Relaxed structures: Imma SiB3(110) on Fd-3m Ge(110)

2 cells of SiB3(110) on 4 of Ge(110), with [1-1-1] along [1-10]; the film is strained by +1.3% and −4.3% in the plane and +0.7% along its normal. The learned potential PET-MAD placed the film on the substrate, for up to three pairs of terminations. DFT then relaxed up to 6 Å on each side of the interface, with the rest of the substrate held and the rest of the film rigid, and the same atoms of each slab alone.

The strained slab of Imma SiB3(110) alone (168 B and 56 Si atoms), relaxed in r2SCAN+rVV10:
224
Lattice="-8.0016 0 0 -4.0008 -11.316 0 0 0 38.4" pbc="T T F"
B -9.357 -9.785 7.285
B -3.355 -4.127 7.285
B -10.369 -10.995 7.539
B -10.918 -9.497 7.508
B -4.368 -5.337 7.539
B -4.917 -3.839 7.508
Si -9.22 -6.535 7.971
Si -3.218 -0.877 7.971
B -9.762 -8.386 8.132
B -3.761 -2.728 8.132
B -8.786 -11.076 8.218
B -2.785 -5.418 8.218
Si -6.45 -8.887 8.616
Si -8.45 -3.229 8.616
B -11.604 -10.591 8.671
B -8.39 -9.362 8.688
B -5.603 -4.933 8.671
B -2.389 -3.704 8.688
Si -5.518 -11.005 8.837
Si -7.519 -5.347 8.837
B -3.221 -8.902 9.103
B -5.222 -3.244 9.103
B -4.256 -5.913 9.173
B -6.256 -0.255 9.173
Si -4.723 -7.749 9.56
Si -6.724 -2.091 9.56
B -8.992 -10.563 9.911
B -9.616 -8.804 9.878
B -2.99 -4.905 9.911
B -3.615 -3.146 9.878
B -10.679 -10.199 10.194
B -4.678 -4.541 10.194
B -8.272 -6.067 10.647
B -2.27 -0.409 10.647
B -9.33 -7.49 10.962
B -9.986 -5.729 10.997
B -3.329 -1.832 10.962
B -3.985 -0.071 10.997
Si -6.348 -8.586 11.116
Si -8.349 -2.928 11.116
B -6.702 -10.423 11.736
B -7.716 -7.342 11.685
B -8.703 -4.765 11.736
B -1.714 -1.684 11.685
Si -11.607 -10.241 12.023
Si -5.606 -4.583 12.023
B -2.508 -6.947 12.195
B -7.313 -5.717 12.189
B -4.508 -1.288 12.195
B -1.312 -0.059 12.189
Si -4.251 -8.016 12.325
Si -6.252 -2.358 12.325
B -8.087 -10.997 12.7
B -9.105 -7.886 12.679
B -2.086 -5.339 12.7
B -3.104 -2.228 12.679
Si -9.405 -9.738 13.308
Si -3.404 -4.08 13.308
B -6.484 -10.816 13.431
B -7.815 -6.906 13.413
B -8.485 -5.158 13.431
B -1.814 -1.248 13.413
B -9.533 -6.582 13.764
B -3.532 -0.924 13.764
B -5.123 -8.078 14.144
B -7.124 -2.42 14.144
B -6.191 -9.491 14.487
B -6.811 -7.709 14.484
B -8.192 -3.833 14.487
B -0.81 -2.051 14.484
Si -11.21 -10.59 14.6
Si -5.209 -4.932 14.6
B -4.586 -9.351 15.215
B -5.516 -6.759 15.193
B -6.586 -3.693 15.215
B -7.516 -1.101 15.193
Si -10.223 -7.247 15.567
Si -4.222 -1.589 15.567
B -7.315 -8.884 15.722
B -4.178 -7.717 15.682
B -1.313 -3.226 15.722
B -6.179 -2.059 15.682
Si -9.274 -9.345 15.841
Si -3.272 -3.687 15.841
B -5.976 -9.835 16.21
B -6.908 -7.247 16.189
B -7.977 -4.177 16.21
B -0.906 -1.589 16.189
Si -8.286 -6.004 16.799
Si -2.284 -0.346 16.799
B -4.68 -8.888 16.922
B -5.302 -7.107 16.918
B -6.681 -3.23 16.922
B -7.302 -1.449 16.918
B -6.37 -8.52 17.263
B -8.37 -2.862 17.263
B -9.965 -10.016 17.641
B -3.964 -4.358 17.641
B -3.678 -9.69 17.993
B -5.011 -5.782 17.974
B -5.678 -4.032 17.993
B -7.011 -0.124 17.974
Si -10.088 -6.855 18.093
Si -4.087 -1.197 18.093
B -9.409 -11.259 18.704
B -10.407 -8.708 18.714
B -3.408 -5.601 18.704
B -4.405 -3.05 18.714
Si -7.284 -8.54 19.075
Si -1.283 -2.882 19.075
B -4.182 -10.877 19.213
B -9.013 -9.642 19.193
B -6.183 -5.219 19.213
B -3.012 -3.984 19.193
Si -7.91 -6.317 19.335
Si -1.909 -0.659 19.335
B -3.785 -9.259 19.702
B -4.786 -6.148 19.692
B -5.785 -3.601 19.702
B -6.786 -0.49 19.692
Si -5.103 -8 20.311
Si -7.104 -2.342 20.311
B -9.514 -10.826 20.415
B -10.184 -9.078 20.434
B -3.513 -5.168 20.415
B -4.183 -3.42 20.434
B -11.232 -10.502 20.766
B -5.231 -4.843 20.766
B -8.823 -6.339 21.146
B -2.822 -0.681 21.146
B -9.891 -7.753 21.489
B -2.509 -5.971 21.486
B -3.89 -2.095 21.489
B -4.51 -0.313 21.486
Si -6.908 -8.851 21.602
Si -8.909 -3.193 21.602
B -7.215 -10.678 22.195
B -8.285 -7.613 22.217
B -9.215 -5.021 22.195
B -2.284 -1.954 22.217
Si -11.922 -11.166 22.569
Si -5.921 -5.508 22.569
B -3.012 -7.146 22.725
B -7.878 -5.979 22.684
B -5.013 -1.488 22.725
B -1.877 -0.321 22.684
Si -4.972 -7.607 22.843
Si -6.972 -1.949 22.843
B -8.607 -11.167 23.191
B -9.676 -8.096 23.213
B -2.606 -5.509 23.191
B -3.675 -2.438 23.213
Si -9.985 -9.924 23.802
Si -3.983 -4.266 23.802
B -7.001 -11.026 23.92
B -8.38 -7.149 23.924
B -9.001 -5.368 23.92
B -2.378 -1.491 23.924
B -10.069 -6.782 24.265
B -4.068 -1.123 24.265
B -5.663 -8.278 24.643
B -7.663 -2.62 24.643
B -6.71 -9.701 24.976
B -7.377 -7.952 24.995
B -8.71 -4.043 24.976
B -1.376 -2.294 24.995
Si -11.787 -10.775 25.096
Si -5.786 -5.117 25.096
B -5.107 -9.52 25.706
B -6.104 -6.969 25.716
B -7.107 -3.862 25.706
B -8.105 -1.311 25.716
Si -2.962 -6.823 26.077
Si -4.962 -1.165 26.077
B -7.888 -9.146 26.207
B -4.699 -7.907 26.199
B -1.887 -3.488 26.207
B -6.7 -2.249 26.199
Si -9.612 -10.26 26.377
Si -3.611 -4.602 26.377
B -6.49 -10.084 26.662
B -7.481 -7.524 26.697
B -8.49 -4.426 26.662
B -1.48 -1.866 26.697
Si -8.858 -6.285 27.24
Si -2.857 -0.627 27.24
B -5.21 -9.126 27.411
B -5.878 -7.364 27.43
B -7.21 -3.468 27.411
B -7.878 -1.706 27.43
B -6.945 -8.793 27.738
B -8.945 -3.135 27.738
B -10.502 -10.315 28.236
B -4.501 -4.657 28.236
B -4.216 -9.936 28.525
B -5.583 -6.075 28.532
B -6.217 -4.278 28.525
B -7.583 -0.417 28.532
Si -10.488 -7.137 28.821
Si -4.487 -1.479 28.821
B -10.923 -8.965 29.281
B -3.967 -5.977 29.291
B -4.921 -3.307 29.281
B -5.968 -0.319 29.291
Si -7.657 -9.483 29.548
Si -1.656 -3.825 29.548
B -4.792 -11.176 29.728
Si -8.736 -5.937 29.678
B -6.793 -5.518 29.728
Si -2.735 -0.279 29.678
B -9.568 -9.953 29.764
B -3.567 -4.295 29.764
B -4.404 -9.46 30.251
B -5.435 -6.537 30.267
B -6.404 -3.802 30.251
B -7.435 -0.879 30.267
Si -5.981 -8.374 30.58
Si -7.981 -2.716 30.58
B -10.253 -11.086 30.892
B -10.803 -9.556 30.894
B -4.252 -5.428 30.892
B -4.802 -3.898 30.894
B -3.834 -10.79 31.102
B -5.834 -5.132 31.102
